Relaxed structures: R-3 NiTiO3(0001) on R-3m Bi2Se3(0001)

3 cells of NiTiO3(0001) on 4 of Bi2Se3(0001), with [01-10] along [1-210]; the film is strained by −4.6% and −4.6% in the plane and +3.9% along its normal. The learned potential PET-MAD placed the film on the substrate, for up to three pairs of terminations. DFT then relaxed up to 6 Å on each side of the interface, with the rest of the substrate held and the rest of the film rigid, and the same atoms of each slab alone.

The strained slab of R-3 NiTiO3(0001) alone (24 Ni, 72 O and 24 Ti atoms), relaxed in r2SCAN+rVV10:
120
Lattice="8.2951 0 0 -4.1476 7.1838 0 0 0 30.72" pbc="T T F"
Ni 6.91 0.074 6.53
Ni 2.763 2.469 6.53
Ni -1.385 4.864 6.53
O 4.223 1.547 7.087
O 1.235 1.666 7.087
O 6.979 1.8 7.086
O 0.075 3.941 7.086
O 5.382 4.06 7.086
O 2.831 4.195 7.086
O 4.223 6.336 7.086
O 1.234 6.455 7.086
O -1.316 6.59 7.085
Ti 1.381 0.074 7.97
Ti 5.529 2.47 7.97
Ti 1.38 4.864 7.97
Ti 4.146 0.075 8.484
Ti -0.002 2.468 8.484
Ti 4.145 4.863 8.484
O 0.103 0.85 9.376
O 2.69 0.792 9.376
O 5.494 0.976 9.376
O -1.457 3.187 9.376
O 4.251 3.245 9.376
O 1.347 3.371 9.376
O 0.103 5.639 9.376
O 2.69 5.581 9.376
O -2.801 5.765 9.376
Ni 6.91 0.075 10.425
Ni 2.762 2.469 10.425
Ni -1.385 4.864 10.425
Ni 1.38 0.074 10.804
Ni 5.527 2.469 10.804
Ni 1.38 4.864 10.804
O 6.993 1.54 11.836
O 3.988 1.664 11.836
O 1.451 1.81 11.834
O 2.845 3.934 11.836
O -0.159 4.059 11.836
O 5.598 4.204 11.834
O -1.302 6.329 11.836
O 3.988 6.453 11.836
O 1.451 6.599 11.834
Ti 4.145 0.075 12.724
Ti -0.003 2.469 12.724
Ti 4.145 4.864 12.724
Ti 6.91 0.074 13.269
Ti 2.762 2.469 13.269
Ti -1.385 4.863 13.269
O 5.454 0.733 14.158
O 2.918 0.88 14.159
O -0.088 1.004 14.159
O 1.306 3.128 14.158
O -1.23 3.275 14.159
O 4.06 3.399 14.159
O -2.841 5.523 14.158
O 2.918 5.669 14.159
O -0.088 5.794 14.159
Ni 1.379 0.074 15.147
Ni 5.527 2.469 15.147
Ni 1.379 4.863 15.147
Ni 4.145 0.074 15.574
Ni -0.003 2.469 15.574
Ni 4.145 4.863 15.574
O 1.463 1.54 16.564
O 6.753 1.664 16.563
O 4.216 1.81 16.561
O 5.611 3.934 16.564
O 2.606 4.059 16.563
O 0.068 4.204 16.561
O 1.463 6.329 16.564
O -1.542 6.453 16.563
O 4.216 6.599 16.561
Ti 6.91 0.075 17.452
Ti 2.762 2.469 17.452
Ti -1.385 4.864 17.452
Ti 1.38 0.074 17.997
Ti 5.527 2.469 17.997
Ti 1.38 4.863 17.997
O -0.076 0.733 18.886
O 5.683 0.88 18.887
O 2.677 1.004 18.886
O 4.072 3.128 18.886
O 1.535 3.275 18.887
O -1.47 3.399 18.886
O -0.076 5.523 18.886
O -2.612 5.669 18.887
O 2.677 5.794 18.886
Ni 4.144 0.074 19.883
Ni -0.004 2.468 19.883
Ni 4.144 4.863 19.883
Ni 6.909 0.075 20.355
Ni 2.762 2.469 20.355
Ni -1.386 4.864 20.355
O 4.198 1.566 21.366
O 1.262 1.678 21.367
O 6.974 1.772 21.365
O 0.051 3.961 21.366
O 5.41 4.073 21.367
O 2.827 4.166 21.365
O 4.198 6.355 21.366
O 1.262 6.467 21.367
O -1.321 6.561 21.365
Ti 1.38 0.075 22.279
Ti 5.527 2.469 22.279
Ti 1.38 4.864 22.279
Ti 4.146 0.074 22.754
Ti -0.002 2.469 22.754
Ti 4.146 4.864 22.754
O 2.704 0.697 23.667
O 0.177 0.91 23.665
O 5.405 1.01 23.665
O -1.444 3.091 23.667
O 4.324 3.305 23.665
O 1.258 3.405 23.665
O 2.704 5.486 23.667
O 0.177 5.699 23.665
O -2.89 5.799 23.665
Ni 6.909 0.075 24.194
Ni 2.762 2.469 24.194
Ni -1.386 4.864 24.194
